Relaxed structures: Pnma GdAlO3(001) on R3c BiAlO3(11-20)

1 cell of GdAlO3(001) on 1 of BiAlO3(11-20), with [100] along [1-10-1]; the film is strained by +2.9% and +1.8% in the plane and −1.2% along its normal. The learned potential PET-MAD placed the film on the substrate, for up to three pairs of terminations. DFT then relaxed up to 6 Å on each side of the interface, with the rest of the substrate held and the rest of the film rigid, and the same atoms of each slab alone.

The interface (28 Al, 14 Bi, 14 Gd and 84 O atoms), relaxed in r2SCAN+rVV10:
140
Lattice="5.3878 0 0 0.0728 7.5934 0 0 0 50.4" pbc="T T F"
O 2.088 2.393 7.116
O 1.519 5.845 7.297
Bi 0.89 3.89 7.905
O 3.318 0.109 7.971
Bi 0.171 0.002 8.354
Al 3.016 1.836 8.502
Al 2.897 6.042 8.552
O 2.832 4.226 8.817
O 4.528 1.928 9.496
O 4.516 6.167 9.619
O 1.698 6.447 9.825
O 1.822 1.906 9.87
O 0.555 4.067 10.813
Al 0.255 2.152 10.986
Bi 2.764 3.925 11.118
Al 0.34 5.932 11.07
Bi 2.682 0.223 11.255
O 0.401 0.295 11.421
O 1.914 5.855 12.309
O 4.4 2.397 12.362
O 1.726 2.326 12.461
O 4.619 5.865 12.588
O 3.153 0.262 13.563
Bi 0.063 0.044 13.777
Al 3.023 2.116 13.777
Bi 0.099 3.841 13.777
Al 3.06 5.913 13.777
O 3.189 4.058 13.991
O 4.582 2.068 14.965
O 1.712 6.168 15.05
O 4.406 6.168 15.179
O 1.888 2.068 15.264
O 0.495 4.058 16.238
Bi 2.757 0.044 16.452
Al 0.329 2.116 16.452
Bi 2.793 3.841 16.452
Al 0.366 5.913 16.452
O 0.459 0.262 16.666
O 1.925 5.865 17.641
O 4.37 2.372 17.725
O 1.676 2.372 17.855
O 4.619 5.865 17.939
O 3.153 0.262 18.914
Bi 0.063 0.044 19.128
Al 3.023 2.116 19.128
Bi 0.099 3.841 19.128
Al 3.06 5.913 19.128
O 3.189 4.058 19.342
O 4.566 2.068 20.358
O 1.712 6.178 20.397
O 4.419 6.175 20.541
O 1.865 2.055 20.58
O 0.516 4.061 21.576
Bi 2.752 0.086 21.815
Al 0.353 2.129 21.82
Bi 2.802 3.877 21.772
Al 0.376 5.922 21.814
O 0.493 0.26 22.072
O 1.964 5.779 22.961
O 1.784 2.421 23.116
O 4.486 2.354 23.227
O 4.651 5.803 23.336
O 3.081 0.246 24.189
Bi 0.18 3.981 24.425
Bi 0.069 0.179 24.537
Al 2.983 2.128 24.506
Al 3.042 5.937 24.493
O 3.225 4.056 24.849
O 1.568 1.863 25.701
O 1.589 6.217 25.653
O 4.225 1.854 25.967
O 4.267 6.261 25.979
O 0.244 4.039 26.774
Gd 2.782 0.25 27.011
Al 0.368 2.131 27.11
Al 0.403 5.936 27.11
Gd 3.304 4.027 27.189
O 0.452 0.239 27.509
O 1.914 2.465 28.213
O 1.945 5.615 28.196
O 4.599 2.441 28.59
O 4.627 5.63 28.588
O 3.12 0.241 29.275
Gd 0.63 4.036 29.592
Al 3.041 2.135 29.681
Al 3.079 5.938 29.675
Gd 0.058 0.239 29.753
O 2.962 4.037 30.069
O 1.478 1.807 30.774
O 1.527 6.262 30.774
O 4.169 1.803 31.166
O 4.219 6.27 31.161
O 0.258 4.035 31.811
Gd 2.765 0.241 32.16
Al 0.34 2.138 32.245
Al 0.376 5.934 32.247
Gd 3.302 4.035 32.334
O 0.42 0.241 32.681
O 1.873 2.511 33.36
O 1.897 5.561 33.363
O 4.567 2.512 33.707
O 4.591 5.561 33.706
O 3.114 0.241 34.387
Gd 0.608 4.035 34.735
Al 3.034 2.138 34.822
Al 3.07 5.934 34.822
Gd 0.071 0.24 34.909
O 2.953 4.035 35.257
O 1.501 1.765 35.935
O 1.549 6.31 35.938
O 4.195 1.764 36.283
O 4.243 6.31 36.282
O 0.258 4.035 36.963
Gd 2.765 0.241 37.311
Al 0.34 2.138 37.397
Al 0.376 5.934 37.398
Gd 3.302 4.035 37.485
O 0.42 0.241 37.833
O 1.933 2.498 38.42
O 1.958 5.573 38.422
O 4.589 2.498 38.886
O 4.615 5.574 38.885
O 3.15 0.241 39.54
Al 3.021 2.144 39.95
Gd 0.62 4.035 39.853
Al 3.059 5.927 39.951
Gd 5.37 0.242 40.063
O 2.877 4.035 40.391
O 1.399 1.852 40.849
O 1.444 6.222 40.852
O 4.129 1.843 41.515
O 4.179 6.229 41.517
O 0.104 4.032 42.275
Al 0.46 2.102 42.386
Al 0.499 5.97 42.387
Gd 2.677 0.233 42.539
Gd 3.108 4.022 42.589
O 0.383 0.241 42.732
O 2.005 2.277 43.358
O 2.04 5.775 43.356

The strained slab of Pnma GdAlO3(001) alone (14 Al, 14 Gd and 42 O atoms), relaxed in r2SCAN+rVV10:
70
Lattice="5.3878 0 0 0.0728 7.5934 0 0 0 30.24" pbc="T T F"
O 4.085 2.014 6.525
O 4.125 6.074 6.523
O 0.333 4.034 7.194
Gd 2.979 0.253 7.322
Gd 3.378 4.044 7.369
Al 0.223 2.168 7.512
Al 0.259 5.902 7.511
O 0.554 0.243 7.61
O 1.927 2.398 8.41
O 1.95 5.676 8.409
O 4.659 2.393 9.038
O 4.686 5.677 9.034
O 3.168 0.241 9.565
Gd 0.688 4.033 9.869
Al 3.057 2.13 9.976
Al 3.092 5.943 9.976
Gd 0.094 0.238 10.052
O 2.961 4.036 10.333
O 1.501 1.808 11.055
O 1.55 6.261 11.059
O 4.17 1.794 11.494
O 4.22 6.278 11.49
O 0.274 4.035 12.111
Gd 2.781 0.24 12.459
Al 0.356 2.137 12.545
Al 0.392 5.934 12.547
Gd 3.318 4.035 12.634
O 0.436 0.24 12.981
O 1.889 2.511 13.66
O 1.913 5.561 13.663
O 4.583 2.512 14.007
O 4.607 5.56 14.006
O 3.13 0.241 14.687
Gd 0.624 4.035 15.035
Al 3.05 2.138 15.122
Al 3.086 5.934 15.122
Gd 0.087 0.24 15.209
O 2.969 4.035 15.557
O 1.517 1.764 16.235
O 1.565 6.309 16.238
O 4.211 1.764 16.583
O 4.259 6.31 16.582
O 0.274 4.035 17.262
Gd 2.781 0.24 17.61
Al 0.356 2.137 17.696
Al 0.392 5.934 17.698
Gd 3.318 4.035 17.785
O 0.436 0.24 18.132
O 1.949 2.498 18.719
O 1.974 5.573 18.722
O 4.605 2.498 19.186
O 4.631 5.574 19.184
O 3.166 0.241 19.839
Al 3.037 2.144 20.25
Gd 0.636 4.035 20.153
Al 3.075 5.927 20.251
Gd 5.386 0.242 20.363
O 2.893 4.035 20.691
O 1.415 1.852 21.149
O 1.46 6.222 21.151
O 4.145 1.843 21.815
O 4.195 6.229 21.817
O 0.12 4.032 22.575
Al 0.476 2.102 22.686
Al 0.515 5.97 22.687
Gd 2.693 0.233 22.839
Gd 3.124 4.021 22.889
O 0.399 0.241 23.032
O 2.021 2.276 23.657
O 2.056 5.775 23.656

The interface (28 Al, 14 Bi, 14 Gd and 84 O atoms), relaxed in r2SCAN+rVV10:
140
Lattice="5.3878 0 0 0.0728 7.5934 0 0 0 50.4" pbc="T T F"
O 4.176 2.322 7.114
O 4.414 5.783 7.277
Bi 5.238 3.905 8.011
Bi 5.234 0.099 8.188
O 3.051 0.223 8.177
Al 3.12 2.039 8.576
Al 3.126 5.962 8.616
O 3.176 4.07 8.721
O 1.669 6.189 9.634
O 4.565 1.868 9.655
O 1.837 2.037 9.831
O 4.433 6.305 9.841
O 0.485 4.061 10.842
Bi 2.72 0.138 11.145
Al 0.309 2.127 11.051
Bi 2.724 3.9 11.141
Al 0.368 5.93 11.056
O 0.496 0.266 11.389
O 1.932 5.84 12.263
O 4.388 2.368 12.375
O 1.702 2.361 12.461
O 4.619 5.865 12.571
O 3.153 0.262 13.545
Bi 0.063 0.044 13.759
Al 3.023 2.116 13.759
Bi 0.099 3.841 13.759
Al 3.06 5.913 13.759
O 3.189 4.058 13.973
O 4.582 2.068 14.948
O 1.712 6.168 15.032
O 1.888 2.068 15.246
O 4.406 6.168 15.162
O 0.495 4.058 16.221
Bi 2.757 0.044 16.435
Al 0.329 2.116 16.435
Bi 2.793 3.841 16.435
Al 0.366 5.913 16.435
O 0.459 0.262 16.649
O 1.925 5.865 17.623
O 4.37 2.372 17.708
O 1.676 2.372 17.837
O 4.619 5.865 17.922
O 3.153 0.262 18.897
Bi 0.063 0.044 19.11
Al 3.023 2.116 19.11
Bi 0.099 3.841 19.11
Al 3.06 5.913 19.11
O 3.189 4.058 19.324
O 4.596 2.072 20.293
O 1.732 6.163 20.412
O 4.421 6.174 20.494
O 1.914 2.065 20.619
O 0.505 4.055 21.552
Bi 2.762 0.029 21.806
Al 0.331 2.136 21.792
Bi 2.799 3.836 21.785
Al 0.357 5.903 21.784
O 0.456 0.273 21.992
O 4.361 2.411 23.061
O 1.879 5.855 23.052
O 1.682 2.399 23.214
O 4.573 5.817 23.223
O 3.175 0.265 24.213
Bi 0.13 0.112 24.418
Al 3.017 2.126 24.495
Bi 0.087 3.934 24.456
Al 3.073 5.946 24.503
O 3.232 4.062 24.839
O 4.599 1.895 25.622
O 4.532 6.27 25.744
O 1.892 6.178 25.947
O 1.939 1.954 26.014
O 0.41 4.045 26.786
Gd 3.186 0.261 27.034
Al 0.35 2.128 27.107
Al 0.364 5.952 27.121
Gd 2.773 4.04 27.17
O 0.234 0.256 27.496
O 4.147 2.437 28.183
O 4.186 5.628 28.214
O 1.468 2.45 28.599
O 1.504 5.634 28.586
O 2.897 0.243 29.281
Gd 0.071 4.041 29.581
Al 3.02 2.143 29.676
Al 3.059 5.939 29.677
Gd 0.574 0.247 29.757
O 3.14 4.039 30.064
O 4.57 1.816 30.772
O 4.618 6.273 30.774
O 1.88 1.807 31.161
O 1.929 6.272 31.162
O 0.452 4.042 31.809
Gd 3.26 0.243 32.157
Al 0.334 2.143 32.244
Al 0.37 5.94 32.243
Gd 2.796 4.043 32.331
O 0.217 0.243 32.679
O 4.201 2.517 33.361
O 4.226 5.566 33.357
O 1.507 2.517 33.703
O 1.531 5.565 33.705
O 2.911 0.243 34.384
Gd 0.102 4.042 34.732
Al 3.028 2.143 34.82
Al 3.064 5.939 34.819
Gd 0.566 0.244 34.907
O 3.146 4.042 35.254
O 4.549 1.768 35.935
O 4.597 6.313 35.933
O 1.855 1.767 36.28
O 1.903 6.313 36.28
O 0.452 4.042 36.96
Gd 3.26 0.243 37.308
Al 0.334 2.143 37.395
Al 0.37 5.94 37.394
Gd 2.796 4.043 37.482
O 0.217 0.243 37.83
O 4.14 2.504 38.419
O 4.165 5.579 38.417
O 1.483 2.503 38.882
O 1.509 5.579 38.884
O 2.875 0.243 39.537
Al 3.038 2.15 39.948
Gd 0.09 4.042 39.85
Al 3.076 5.934 39.947
Gd 0.655 0.242 40.061
O 3.221 4.043 40.389
O 4.654 1.855 40.849
O 4.699 6.225 40.847
O 1.919 1.848 41.514
O 1.969 6.234 41.513
O 0.606 4.045 42.272
Al 0.211 2.107 42.385
Al 0.25 5.976 42.384
Gd 3.348 0.251 42.536
Gd 2.989 4.056 42.586
O 0.254 0.243 42.729
O 4.058 2.302 43.354
O 4.093 5.801 43.355

The interface (28 Al, 14 Bi, 14 Gd and 84 O atoms), relaxed in r2SCAN+rVV10:
140
Lattice="5.3878 0 0 0.0728 7.5934 0 0 0 50.4" pbc="T T F"
O 4.176 2.322 7.027
O 4.414 5.783 7.191
Bi 5.238 3.905 7.924
Bi 5.234 0.099 8.102
O 3.051 0.223 8.09
Al 3.12 2.039 8.489
Al 3.126 5.962 8.529
O 3.176 4.07 8.634
O 1.669 6.189 9.547
O 4.565 1.868 9.568
O 1.837 2.037 9.744
O 4.433 6.305 9.754
O 0.485 4.061 10.755
Al 0.309 2.127 10.965
Al 0.368 5.93 10.97
Bi 2.72 0.138 11.058
Bi 2.724 3.9 11.054
O 0.496 0.266 11.302
O 1.932 5.84 12.177
O 4.388 2.368 12.288
O 1.702 2.361 12.374
O 4.619 5.865 12.484
O 3.153 0.262 13.458
Bi 0.063 0.044 13.672
Al 3.023 2.116 13.672
Bi 0.099 3.841 13.672
Al 3.06 5.913 13.672
O 3.189 4.058 13.886
O 4.582 2.068 14.861
O 1.712 6.168 14.945
O 4.406 6.168 15.075
O 1.888 2.068 15.159
O 0.495 4.058 16.134
Bi 2.757 0.044 16.348
Al 0.329 2.116 16.348
Bi 2.793 3.841 16.348
Al 0.366 5.913 16.348
O 0.459 0.262 16.562
O 1.925 5.865 17.537
O 4.37 2.372 17.621
O 1.676 2.372 17.75
O 4.619 5.865 17.835
O 3.153 0.262 18.81
Bi 0.063 0.044 19.024
Al 3.023 2.116 19.024
Bi 0.099 3.841 19.024
Al 3.06 5.913 19.024
O 3.189 4.058 19.237
O 4.578 2.109 20.206
O 1.779 6.098 20.368
O 4.438 6.15 20.361
O 1.879 2.133 20.499
O 0.463 0.254 21.713
Al 0.324 2.058 21.694
Bi 2.792 3.756 21.732
O 0.476 4.077 21.657
Al 0.32 5.969 21.703
Bi 2.812 7.569 21.723
O 4.38 2.197 22.983
O 4.422 6.095 23.045
O 1.698 2.204 23.095
O 1.761 6.074 23.077
Bi 0.106 3.901 24.235
O 3.2 4.061 24.273
Bi 0.029 0.075 24.418
Al 3.001 2.169 24.435
Al 3.047 5.896 24.422
O 3.179 0.277 24.676
O 4.584 2.408 25.583
O 4.658 5.762 25.554
O 1.931 2.345 25.943
O 1.987 5.79 25.942
O 0.39 0.251 26.708
Gd 3.259 4.051 26.934
Al 0.362 2.157 27.027
Al 0.404 5.925 27.035
Gd 2.747 0.245 27.085
O 0.271 4.051 27.39
O 4.156 1.85 28.103
O 4.203 6.236 28.109
O 1.466 1.837 28.521
O 1.516 6.248 28.52
O 2.941 4.042 29.185
Gd 0.043 0.249 29.496
Al 3.033 2.148 29.586
Al 3.07 5.939 29.589
Gd 0.625 4.044 29.667
O 3.119 0.249 29.973
O 4.595 2.478 30.681
O 4.618 5.61 30.688
O 1.908 2.481 31.078
O 1.931 5.606 31.075
O 0.429 0.248 31.722
Gd 3.31 4.042 32.07
Gd 2.773 0.248 32.244
Al 0.348 2.145 32.155
Al 0.384 5.942 32.157
O 0.267 4.042 32.591
O 4.203 1.771 33.27
O 4.251 6.316 33.273
O 1.509 1.771 33.617
O 1.558 6.316 33.616
O 2.961 4.042 34.297
Gd 0.08 0.248 34.645
Al 3.042 2.145 34.732
Al 3.078 5.942 34.733
Gd 0.617 4.043 34.819
O 3.123 0.248 35.167
O 4.575 2.518 35.845
O 4.599 5.567 35.848
O 1.881 2.518 36.193
O 1.905 5.566 36.192
O 0.429 0.248 36.873
Gd 3.31 4.042 37.221
Al 0.348 2.145 37.307
Al 0.384 5.942 37.308
Gd 2.773 0.248 37.395
O 0.267 4.042 37.743
O 4.153 1.766 38.35
O 4.238 6.29 38.408
O 1.555 6.336 38.736
O 1.463 1.8 38.838
O 2.954 3.993 39.397
Gd 0.066 0.24 39.849
Al 3.06 2.159 39.851
Gd 0.615 4.053 39.937
Al 3.096 5.934 39.851
O 3.137 0.277 40.331
O 4.657 2.441 40.825
O 4.583 5.686 41.039
O 1.887 5.459 41.103
O 1.897 2.479 41.592
O 0.488 0.206 42.219
Al 0.171 2.32 42.396
Al 0.789 5.902 42.424
Gd 2.899 0.447 42.536
Gd 3.305 4.215 42.539
O 0.223 4.19 42.838
O 4.071 2.087 43.375
O 2.36 6.082 43.443

The strained slab of Pnma GdAlO3(001) alone (14 Al, 14 Gd and 42 O atoms), relaxed in r2SCAN+rVV10:
70
Lattice="5.3878 0 0 0.0728 7.5934 0 0 0 30.72" pbc="T T F"
O 3.869 5.818 6.607
O 2.059 2.181 6.657
O 0.482 0.12 7.246
Gd 2.85 0.102 7.53
Gd 3.164 3.874 7.546
Al 0.573 1.995 7.647
Al 5.415 5.977 7.609
O 0.307 4.084 7.794
O 4.245 1.86 8.487
O 1.666 6.175 8.969
O 4.364 6.345 8.986
O 1.489 1.894 9.211
O 3.008 4.019 9.796
Gd 0.165 0.232 10.134
Al 3.061 2.139 10.227
Gd 0.631 4.069 10.203
Al 3.106 5.952 10.22
O 3.143 0.291 10.612
O 4.643 2.469 11.256
O 4.618 5.582 11.372
O 1.922 5.626 11.64
O 1.94 2.502 11.714
O 0.459 0.254 12.35
Gd 3.34 4.048 12.698
Al 0.378 2.151 12.784
Al 0.414 5.948 12.785
Gd 2.803 0.254 12.872
O 0.297 4.048 13.22
O 4.233 1.778 13.898
O 4.281 6.322 13.902
O 1.539 1.777 14.246
O 1.587 6.322 14.244
O 2.991 4.048 14.926
Gd 0.11 0.254 15.273
Al 3.072 2.151 15.36
Gd 0.647 4.049 15.448
Al 3.108 5.948 15.361
O 3.153 0.254 15.795
O 4.605 2.524 16.474
O 4.629 5.573 16.476
O 1.911 2.525 16.821
O 1.935 5.573 16.821
O 0.459 0.254 17.501
Gd 3.34 4.048 17.849
Al 0.378 2.151 17.935
Al 0.414 5.948 17.936
Gd 2.803 0.254 18.023
O 0.297 4.048 18.371
O 4.183 1.772 18.978
O 4.268 6.296 19.036
O 1.585 6.342 19.364
O 1.493 1.806 19.466
O 2.984 3.999 20.025
Gd 0.095 0.246 20.477
Al 3.09 2.165 20.479
Al 3.126 5.94 20.48
Gd 0.645 4.059 20.565
O 3.167 0.283 20.96
O 4.687 2.447 21.453
O 1.917 5.465 21.732
O 4.613 5.692 21.667
O 1.926 2.485 22.22
O 0.517 0.212 22.848
Al 0.201 2.326 23.024
Al 0.819 5.909 23.052
Gd 2.929 0.453 23.165
Gd 3.335 4.222 23.168
O 0.253 4.196 23.466
O 4.101 2.093 24.003
O 2.389 6.088 24.071
